Relaxed structures from a DFT study of the aqueous equilibrium [Pb(H2O)6]²⁺ + C6H4N3⁻ ⇌ [Pb(C6H4N3)(H2O)4]⁺ + 2 H2O; ligand, in any protonation state: benzotriazole

They can include metastable forms and fragments. Learned potentials proposed many of the starting structures.

A dissolved species (6 C, 12 H, 3 N, 4 O and 1 Pb atoms, charge +1, singlet), relaxed in B3LYP-D4 in a continuum of water:
26
pbc="F F F"
Pb -1.569 2.506 -0.932
C 0.623 -1.382 -0.146
C 1.203 -2.637 -0.434
C 1.808 -3.304 0.617
C 1.846 -2.756 1.934
C 1.281 -1.527 2.231
C 0.661 -0.835 1.167
N 0.025 0.368 1.117
N -0.36 0.52 -0.137
N -0.034 -0.485 -0.931
H 1.174 -3.056 -1.442
H 2.271 -4.278 0.442
H 2.338 -3.327 2.725
H 1.311 -1.108 3.239
O -1.173 2.724 1.645
O 0.971 3.104 -1.209
O -3.438 0.855 -0.156
O -1.306 0.824 -2.912
H -0.566 3.458 1.832
H -0.637 1.893 1.77
H 1.118 3.757 -1.913
H 1.503 2.334 -1.469
H -4.297 1.075 -0.552
H -3.261 -0.057 -0.44
H -0.739 1.192 -3.607
H -0.752 0.142 -2.441

A dissolved species (6 C, 14 H, 3 N, 5 O and 1 Pb atoms, charge +1, singlet), relaxed in B3LYP-D4 in a continuum of water:
29
pbc="F F F"
Pb 0.657 2.08 1.958
C -0.344 -0.754 -1.424
C -0.538 -1.185 -2.755
C -0.894 -2.51 -2.938
C -1.059 -3.405 -1.839
C -0.873 -2.996 -0.53
C -0.51 -1.646 -0.329
N -0.253 -0.936 0.806
N 0.043 0.285 0.407
N 0.005 0.457 -0.905
H -0.41 -0.501 -3.596
H -1.054 -2.889 -3.95
H -1.34 -4.441 -2.045
H -0.999 -3.68 0.311
O -1.974 2.08 2.281
O 2.926 0.643 1.915
O 2.271 2.164 -0.376
O 0.078 -0.033 3.342
O -0.824 3.089 -0.173
H -2.336 1.179 2.289
H -2.215 2.441 1.41
H 2.741 -0.307 1.843
H 3.154 0.925 1.01
H 2.391 3.041 -0.773
H 1.624 1.702 -0.949
H 0.868 -0.372 3.793
H -0.084 -0.658 2.584
H -0.623 2.35 -0.788
H -0.43 3.876 -0.579

A dissolved species (6 C, 10 H, 3 N, 3 O and 1 Pb atoms, charge +1, singlet), relaxed in B3LYP-D4 in a continuum of water:
23
pbc="F F F"
Pb 0.043 -2.758 1.909
C 0.353 0.446 -1.265
C 0.921 1.187 -2.325
C 0.194 2.268 -2.793
C -1.07 2.623 -2.236
C -1.639 1.907 -1.197
C -0.908 0.8 -0.709
N -1.174 -0.095 0.28
N -0.143 -0.92 0.305
N 0.794 -0.648 -0.587
H 1.889 0.915 -2.752
H 0.593 2.871 -3.612
H -1.599 3.487 -2.646
H -2.607 2.179 -0.771
O 1.127 -0.959 3.232
O 2.318 -2.466 0.705
O -1.97 -1.274 2.579
H -1.986 -0.68 1.78
H 2.037 -1.803 0.016
H 0.968 -1.05 4.187
H -2.799 -1.779 2.551
H 2.094 -0.983 3.129
H 2.565 -3.268 0.218

A dissolved species (6 C, 8 H, 3 N, 2 O and 1 Pb atoms, charge +1, singlet), relaxed in B3LYP-D4 in a continuum of water:
20
pbc="F F F"
Pb -1.455 -2.259 1.517
C 1.08 0.638 -0.99
C 1.916 1.764 -1.15
C 2.197 2.507 -0.015
C 1.667 2.156 1.26
C 0.843 1.055 1.432
C 0.556 0.295 0.281
N -0.192 -0.826 0.076
N -0.121 -1.134 -1.225
N 0.623 -0.288 -1.891
H 2.323 2.032 -2.128
H 2.842 3.386 -0.091
H 1.921 2.777 2.123
H 0.437 0.785 2.409
O -1.636 -3.277 -0.721
O -3.308 -0.86 0.651
H -1.07 -2.638 -1.243
H -1.197 -4.142 -0.777
H -4.183 -1.261 0.79
H -3.243 -0.709 -0.308

A dissolved species with 12 outer waters (6 C, 36 H, 3 N, 16 O and 1 Pb atoms, charge +1, singlet), relaxed in B3LYP-D4 in a continuum of water:
62
pbc="F F F"
Pb -0.01 1.041 -1.62
C 1.131 -2.976 0.204
C 1.348 -4.371 0.228
C 1.591 -4.943 1.465
C 1.625 -4.165 2.66
C 1.416 -2.796 2.648
C 1.163 -2.202 1.394
N 0.902 -0.911 1.037
N 0.725 -0.928 -0.28
N 0.851 -2.12 -0.819
H 1.321 -4.965 -0.688
H 1.763 -6.019 1.537
H 1.821 -4.671 3.608
H 1.439 -2.201 3.563
O 0.106 1.743 0.856
O 2.604 1.416 -1.575
O -2.304 0.15 -0.877
O 0.476 -1.011 -3.249
H 0.739 2.49 1.007
H 0.47 0.939 1.292
H 2.67 2.406 -1.556
H 2.967 1.108 -0.708
H -2.617 -0.626 -1.42
H -2.23 -0.206 0.047
H 1.359 -0.742 -3.611
H 0.675 -1.663 -2.524
O -0.875 5.308 1.533
H -1.461 4.515 1.615
H -0.981 5.793 2.365
O -2.348 -3.342 0.255
H -2.253 -2.533 0.805
H -1.467 -3.747 0.259
O 1.494 4.053 1.136
H 2.096 4.188 1.883
H 0.684 4.595 1.333
O -3.324 0.92 3.165
H -2.973 1.716 2.693
H -3.02 1.01 4.081
O -2.03 -0.904 1.613
H -1.075 -0.772 1.754
H -2.491 -0.306 2.256
O 2.53 4.12 -1.403
H 2.202 4.201 -0.475
H 3.372 4.599 -1.421
O 2.907 0.032 -3.923
H 3.666 -0.569 -3.898
H 2.941 0.534 -3.073
O -2.256 2.926 1.614
H -1.435 2.431 1.377
H -2.822 2.852 0.806
O -3.748 2.455 -0.646
H -3.536 3.03 -1.397
H -3.277 1.604 -0.83
O 3.464 0.524 0.882
H 2.624 0.114 1.171
H 3.616 1.248 1.509
O -1.612 -2.314 -4.429
H -1.323 -3.202 -4.685
H -0.794 -1.856 -4.116
O -3.127 -2.079 -2.122
H -2.801 -2.657 -1.395
H -2.573 -2.27 -2.915

A dissolved species with 12 outer waters (6 C, 38 H, 3 N, 17 O and 1 Pb atoms, charge +1, singlet), relaxed in B3LYP-D4 in a continuum of water:
65
pbc="F F F"
Pb 0.429 -0.106 0.629
C -1.677 -2.519 -2.599
C -2.482 -2.721 -3.742
C -2.876 -4.022 -4.006
C -2.49 -5.111 -3.169
C -1.699 -4.925 -2.047
C -1.291 -3.603 -1.768
N -0.529 -3.082 -0.767
N -0.458 -1.784 -0.989
N -1.128 -1.393 -2.065
H -2.777 -1.888 -4.383
H -3.501 -4.229 -4.878
H -2.831 -6.116 -3.427
H -1.402 -5.758 -1.407
O -1.882 -1.013 1.764
O 2.435 -1.881 0.872
O 2.022 0.374 -1.291
O -0.457 -2.469 3.492
O -1.321 1.105 -0.822
H -1.455 -1.62 2.433
H -2.43 -1.574 1.194
H 1.97 -2.722 1.124
H 2.842 -2.045 0.007
H 2.245 1.326 -1.127
H 1.53 0.377 -2.148
H 0.168 -1.751 3.762
H 0.036 -3.03 2.852
H -1.529 0.385 -1.461
H -0.818 1.795 -1.342
O 3.42 -0.088 2.67
H 3.225 -0.796 2.012
H 4.328 -0.236 2.973
O 0.786 -3.908 1.458
H 1.005 -4.851 1.451
H 0.255 -3.725 0.622
O -3.086 2.833 0.286
H -2.573 2.123 -0.178
H -4.01 2.703 0.022
O -2.505 1.516 2.702
H -2.758 2.041 1.911
H -2.378 0.6 2.365
O 2.297 2.975 -0.596
H 2.273 2.824 0.384
H 3.101 3.513 -0.782
O 0.008 3.027 -2.123
H 0.827 3.111 -1.578
H -0.58 3.77 -1.847
O 1.141 -0.371 4.273
H 1.992 -0.311 3.786
H 0.688 0.479 4.069
O -0.025 2.069 3.584
H -0.11 2.692 4.321
H -0.952 1.921 3.246
O 4.525 4.502 -1.218
H 5.297 3.96 -1.444
H 4.828 5.059 -0.482
O 0.44 0.524 -3.56
H 0.152 1.417 -3.289
H -0.214 -0.087 -3.151
O 2.278 2.406 2.06
H 2.735 1.555 2.242
H 1.426 2.339 2.547
O -1.773 4.877 -1.097
H -2.374 5.302 -1.727
H -2.332 4.232 -0.603

A dissolved species with 12 outer waters (6 C, 40 H, 3 N, 18 O and 1 Pb atoms, charge +1, singlet), relaxed in B3LYP-D4 in a continuum of water:
68
pbc="F F F"
Pb 0.07 0.289 0.768
C -0.929 -3.287 -2.079
C -1.173 -3.933 -3.31
C -1.395 -5.3 -3.266
C -1.378 -6.025 -2.039
C -1.138 -5.401 -0.825
C -0.913 -4.009 -0.858
N -0.646 -3.107 0.133
N -0.517 -1.932 -0.46
N -0.672 -1.981 -1.772
H -1.186 -3.377 -4.249
H -1.59 -5.843 -4.194
H -1.559 -7.102 -2.065
H -1.124 -5.957 0.114
O -2.277 1.442 1.663
O 2.366 -1.151 0.602
O 2.126 -0.876 -2.155
O -0.87 -1.564 2.479
O -1.28 0.694 -1.606
H -2.723 0.816 2.283
H -2.875 1.561 0.892
H 2.221 -2.06 0.966
H 2.397 -1.242 -0.379
H 2.021 0.059 -1.858
H 1.21 -1.203 -2.244
H -0.172 -1.64 3.179
H -0.834 -2.37 1.919
H -1.093 -0.184 -2.015
H -0.803 1.391 -2.114
O 1.637 1.021 3.049
H 2.556 0.878 2.729
H 1.512 1.999 3.016
O -1.144 3.952 1.726
H -1.344 4.175 0.79
H -1.557 3.066 1.844
O 1.734 -3.601 1.631
H 2.196 -4.35 1.227
H 0.854 -3.575 1.188
O 1.723 1.586 -0.995
H 2.336 2.141 -0.449
H 1.171 2.201 -1.533
O 0.175 3.84 -5.124
H -0.133 3.177 -5.762
H 1.093 4.017 -5.384
O -3.183 -0.481 3.39
H -2.402 -1.014 3.099
H -3.959 -0.985 3.103
O 1.389 3.708 2.545
H 1.548 4.396 3.208
H 0.46 3.853 2.212
O -1.932 4.261 -0.952
H -2.617 3.549 -0.933
H -2.395 5.066 -1.23
O 0.999 -1.269 4.409
H 1.793 -1.822 4.346
H 1.264 -0.397 4.031
O -3.462 1.981 -0.765
H -4.323 1.776 -1.157
H -2.797 1.39 -1.204
O 3.351 2.985 0.692
H 3.735 2.183 1.109
H 2.69 3.31 1.345
O 4.066 0.529 1.799
H 3.582 -0.188 1.311
H 4.858 0.125 2.182
O -0.061 2.965 -2.512
H 0.024 3.285 -3.439
H -0.701 3.557 -2.053
